Relaxed structures from a DFT study of one In atom on free-standing monolayer 1H-WSe2 with two neighbouring Se vacancies in the upper face

They can include metastable forms and reference structures, such as a clean host or a free molecule. Learned potentials proposed many of the starting structures, and made any amorphous part.

A slab (InSe52W27, net moment 1 μB), relaxed in r2SCAN+rVV10:
80
Lattice="14.8463 8.5715 0 -14.8463 8.5715 0 0 0 17" pbc="T T F"
Se -0.867 1.465 6.176
Se 0.776 15.694 6.278
Se 2.441 1.408 6.44
Se -2.503 4.295 6.426
Se 0.833 4.273 6.43
Se 12.398 7.164 6.397
Se 10.721 10.026 6.435
Se 2.482 12.827 6.434
Se -5.786 4.297 6.496
Se 4.124 4.255 6.536
Se 2.482 7.126 6.513
Se 5.781 7.123 6.542
Se 9.085 7.144 6.512
Se -10.749 7.158 6.464
Se -7.44 7.163 6.525
Se -4.14 7.163 6.515
Se -0.832 7.163 6.483
Se -9.101 10.01 6.544
Se -2.482 10.017 6.52
Se 0.824 9.994 6.5
Se 4.133 9.978 6.516
Se 7.429 9.99 6.512
Se 5.783 12.848 6.496
Se -4.104 12.878 6.528
Se -0.81 12.857 6.461
Se -5.785 10.019 6.551
Se -7.421 12.854 6.553
W 14.102 8.261 7.902
W -2.362 2.338 8.004
W 0.655 2.292 7.994
W -12.548 8.004 8.042
W 0.889 13.888 8.039
W -4.122 5.229 8.149
W -0.832 5.209 8.095
W 10.8 8.133 8.106
W 4.096 13.812 8.122
W -2.404 13.879 8.134
W 4.048 2.341 8.184
W -7.431 5.242 8.171
W 2.451 5.2 8.163
W 5.764 5.221 8.211
W 9.099 5.256 8.196
W -9.12 8.096 8.178
W -5.784 8.1 8.198
W -2.474 8.099 8.173
W 0.822 8.084 8.164
W 4.121 8.081 8.191
W 7.446 8.097 8.189
W 5.78 10.949 8.174
W -7.444 10.953 8.219
W -4.111 10.978 8.199
W -0.809 10.971 8.16
W 2.472 10.959 8.155
W 9.097 10.962 8.152
Se 2.186 1.304 9.737
Se 0.742 4.148 9.742
Se -2.42 4.186 9.746
Se 12.609 7.32 9.719
Se 10.868 10.022 9.749
Se -5.762 4.284 9.827
Se -10.869 7.139 9.772
Se -7.459 7.142 9.845
Se -4.113 7.123 9.838
Se -0.826 7.093 9.806
Se 2.452 7.107 9.838
Se 9.163 7.188 9.823
Se -2.449 10.017 9.842
Se 0.828 10.002 9.825
Se 4.117 10.008 9.837
Se 7.457 10.012 9.837
Se -4.048 12.922 9.834
Se 2.449 12.917 9.789
Se 5.745 12.872 9.817
Se -0.737 12.96 9.772
Se 4.071 4.245 9.852
Se 7.437 4.297 9.872
Se 5.784 7.143 9.859
Se -9.142 9.983 9.859
Se -5.769 10.01 9.868
In 0.805 15.743 10.824

A slab (InSe52W27, net moment 1 μB), relaxed in r2SCAN+rVV10:
80
Lattice="14.8463 8.5715 0 -14.8463 8.5715 0 0 0 17" pbc="T T F"
Se 0.853 15.65 6.174
Se -0.85 1.387 6.275
Se -2.48 4.299 6.432
Se -10.712 7.148 6.428
Se -12.391 9.973 6.439
Se -0.786 12.834 6.433
Se 2.486 12.819 6.423
Se -2.426 15.717 6.395
Se 0.842 4.247 6.462
Se 4.135 4.248 6.543
Se -5.762 4.279 6.499
Se -7.417 7.149 6.511
Se -0.81 7.147 6.494
Se 2.501 7.11 6.524
Se 5.802 7.115 6.55
Se 9.118 7.142 6.526
Se -4.122 7.153 6.514
Se -9.082 10.007 6.534
Se -5.77 10.008 6.54
Se -2.463 10.002 6.51
Se 0.845 9.975 6.494
Se 4.15 9.967 6.513
Se 7.452 9.977 6.518
Se 10.747 10.004 6.459
Se 5.805 12.832 6.481
Se -4.099 12.859 6.51
Se -7.407 12.852 6.552
W -0.623 16.645 7.899
W 0.672 2.265 8.041
W -2.356 2.389 8.037
W -12.517 7.984 7.991
W 0.861 13.919 8.001
W -0.82 5.204 8.12
W 10.836 8.113 8.132
W -0.787 10.96 8.15
W 2.485 10.95 8.147
W -2.386 13.849 8.104
W 4.113 13.81 8.092
W -7.417 5.233 8.163
W -4.102 5.224 8.153
W 2.468 5.188 8.177
W 5.781 5.211 8.218
W -9.1 8.085 8.161
W -5.771 8.092 8.19
W -2.457 8.094 8.173
W 0.842 8.078 8.17
W 4.141 8.075 8.196
W 7.469 8.085 8.197
W -10.778 10.898 8.183
W -7.426 10.944 8.209
W 5.795 10.942 8.171
W 9.115 10.949 8.158
W -4.094 10.963 8.187
W -5.728 13.815 8.194
Se -10.866 7.131 9.739
Se -12.609 9.804 9.735
Se 2.433 12.946 9.743
Se -0.716 12.963 9.747
Se -2.183 15.823 9.716
Se -2.418 4.226 9.787
Se 0.765 4.153 9.77
Se -5.753 4.279 9.824
Se -7.449 7.133 9.836
Se -4.104 7.124 9.835
Se -0.809 7.102 9.816
Se 2.473 7.104 9.844
Se 9.185 7.168 9.832
Se -2.43 10.015 9.836
Se 0.847 10.003 9.825
Se 4.13 10.012 9.836
Se 7.468 10.005 9.841
Se 10.874 10.016 9.77
Se -4.022 12.904 9.821
Se 5.747 12.873 9.803
Se 4.092 4.225 9.858
Se 5.802 7.134 9.866
Se -9.118 9.966 9.85
Se -5.752 10.001 9.858
Se -7.389 12.855 9.87
In -0.798 1.397 10.826

A slab (InSe52W27, net moment 1 μB), relaxed in r2SCAN+rVV10:
80
Lattice="14.8463 8.5715 0 -14.8463 8.5715 0 0 0 17" pbc="T T F"
In 13.898 8.024 5.573
Se -0.884 1.482 7.732
Se 0.842 15.637 7.732
Se 2.453 1.417 7.954
Se -5.792 4.296 8.047
Se -2.515 4.322 7.961
Se 0.836 4.28 7.979
Se -10.722 7.156 7.979
Se -0.833 7.162 8.036
Se 12.399 7.159 7.958
Se 0.824 9.979 8.047
Se 10.695 10.028 7.976
Se -0.815 12.82 7.976
Se 2.485 12.805 7.961
Se 5.786 12.841 8.036
Se 4.123 4.256 8.093
Se 7.424 4.286 8.114
Se 2.483 7.124 8.071
Se 5.78 7.119 8.106
Se 9.085 7.147 8.071
Se -7.435 7.161 8.071
Se -4.147 7.167 8.068
Se -9.099 10.015 8.093
Se -5.791 10.018 8.105
Se -2.49 10.006 8.068
Se 4.133 9.969 8.068
Se 7.42 9.984 8.068
Se -4.114 12.867 8.071
W 14.222 8.211 9.4
W 0.657 2.277 9.529
W -2.395 2.375 9.536
W -12.546 8.002 9.529
W 0.859 13.882 9.536
W -0.837 5.207 9.642
W 4.09 13.815 9.642
W 4.035 2.33 9.726
W -7.438 5.243 9.718
W -4.126 5.233 9.698
W 2.449 5.199 9.716
W -9.12 8.094 9.716
W -2.478 8.097 9.726
W 0.821 8.081 9.718
W 7.447 8.094 9.749
W 10.802 8.153 9.658
W 5.773 10.95 9.726
W -4.113 10.974 9.748
W -0.81 10.963 9.701
W 2.468 10.954 9.698
W 9.089 10.961 9.701
W -2.385 13.851 9.658
W 5.761 5.218 9.773
W 9.106 5.258 9.751
W -5.79 8.099 9.752
W 4.119 8.08 9.752
W -7.448 10.952 9.773
Se 12.696 7.331 11.2
Se 2.146 1.24 11.265
Se 0.737 4.127 11.283
Se -2.425 4.193 11.298
Se -10.904 7.147 11.283
Se 10.871 10.033 11.299
Se 2.418 12.947 11.298
Se -0.723 12.971 11.299
Se 4.059 4.226 11.405
Se -5.769 4.285 11.374
Se 7.441 4.296 11.427
Se -7.472 7.141 11.395
Se -4.118 7.122 11.391
Se -0.828 7.088 11.357
Se 2.447 7.102 11.395
Se 5.783 7.141 11.421
Se 9.18 7.192 11.377
Se -9.157 9.975 11.405
Se -5.771 10.01 11.421
Se -2.448 10.018 11.392
Se 0.826 10.005 11.374
Se 4.109 10.016 11.391
Se 7.451 10.014 11.392
Se -4.029 12.926 11.377
Se 5.724 12.882 11.357

A slab (InSe52W27, net moment 1 μB), relaxed in r2SCAN+rVV10:
80
Lattice="14.8463 8.5715 0 -14.8463 8.5715 0 0 0 17" pbc="T T F"
In 1.032 0.598 5.55
Se -0.902 1.437 7.75
Se 0.792 15.647 7.75
Se 2.435 1.408 8.024
Se -2.52 4.32 7.985
Se 0.824 4.277 7.995
Se -10.732 7.15 7.995
Se 12.408 7.166 7.962
Se 10.703 10.023 8.011
Se -0.815 12.833 8.011
Se 2.479 12.804 7.985
Se -5.793 4.294 8.069
Se 4.123 4.26 8.115
Se 7.424 4.288 8.138
Se 2.48 7.121 8.093
Se 5.783 7.12 8.127
Se 9.093 7.148 8.095
Se -7.441 7.162 8.093
Se -4.15 7.17 8.088
Se -0.838 7.168 8.055
Se -9.098 10.016 8.115
Se -5.79 10.023 8.127
Se -2.491 10.014 8.09
Se 0.82 9.982 8.069
Se 4.133 9.967 8.088
Se 7.425 9.982 8.09
Se 5.787 12.836 8.055
Se -4.111 12.876 8.095
W 14.191 8.196 9.435
W 0.606 2.299 9.559
W -2.379 2.383 9.566
W -12.554 7.95 9.559
W 0.873 13.895 9.567
W -7.44 5.241 9.738
W -4.13 5.236 9.719
W -0.843 5.213 9.662
W 2.442 5.191 9.737
W -9.132 8.094 9.737
W -2.481 8.102 9.746
W 0.817 8.082 9.738
W 10.815 8.142 9.682
W 5.774 10.946 9.746
W -0.811 10.966 9.726
W 2.468 10.951 9.719
W 9.09 10.961 9.726
W 4.092 13.81 9.662
W -2.39 13.87 9.683
W 4.049 2.34 9.755
W 5.758 5.219 9.795
W 9.104 5.259 9.776
W -5.792 8.103 9.771
W 4.119 8.079 9.771
W 7.45 8.094 9.772
W -7.449 10.952 9.795
W -4.113 10.979 9.772
Se 12.687 7.327 11.247
Se 2.135 1.234 11.269
Se 0.725 4.133 11.313
Se -2.429 4.202 11.323
Se -10.906 7.136 11.313
Se 10.877 10.034 11.32
Se 2.423 12.942 11.323
Se -0.72 12.977 11.321
Se 4.057 4.229 11.431
Se -5.771 4.287 11.396
Se 7.438 4.296 11.45
Se -7.477 7.142 11.412
Se -4.122 7.126 11.412
Se -0.833 7.094 11.378
Se 2.445 7.1 11.412
Se 5.782 7.142 11.442
Se 9.18 7.192 11.401
Se -9.157 9.973 11.431
Se -5.772 10.011 11.442
Se -2.451 10.021 11.415
Se 0.825 10.005 11.397
Se 4.109 10.013 11.412
Se 7.452 10.013 11.415
Se -4.03 12.929 11.401
Se 5.726 12.878 11.378
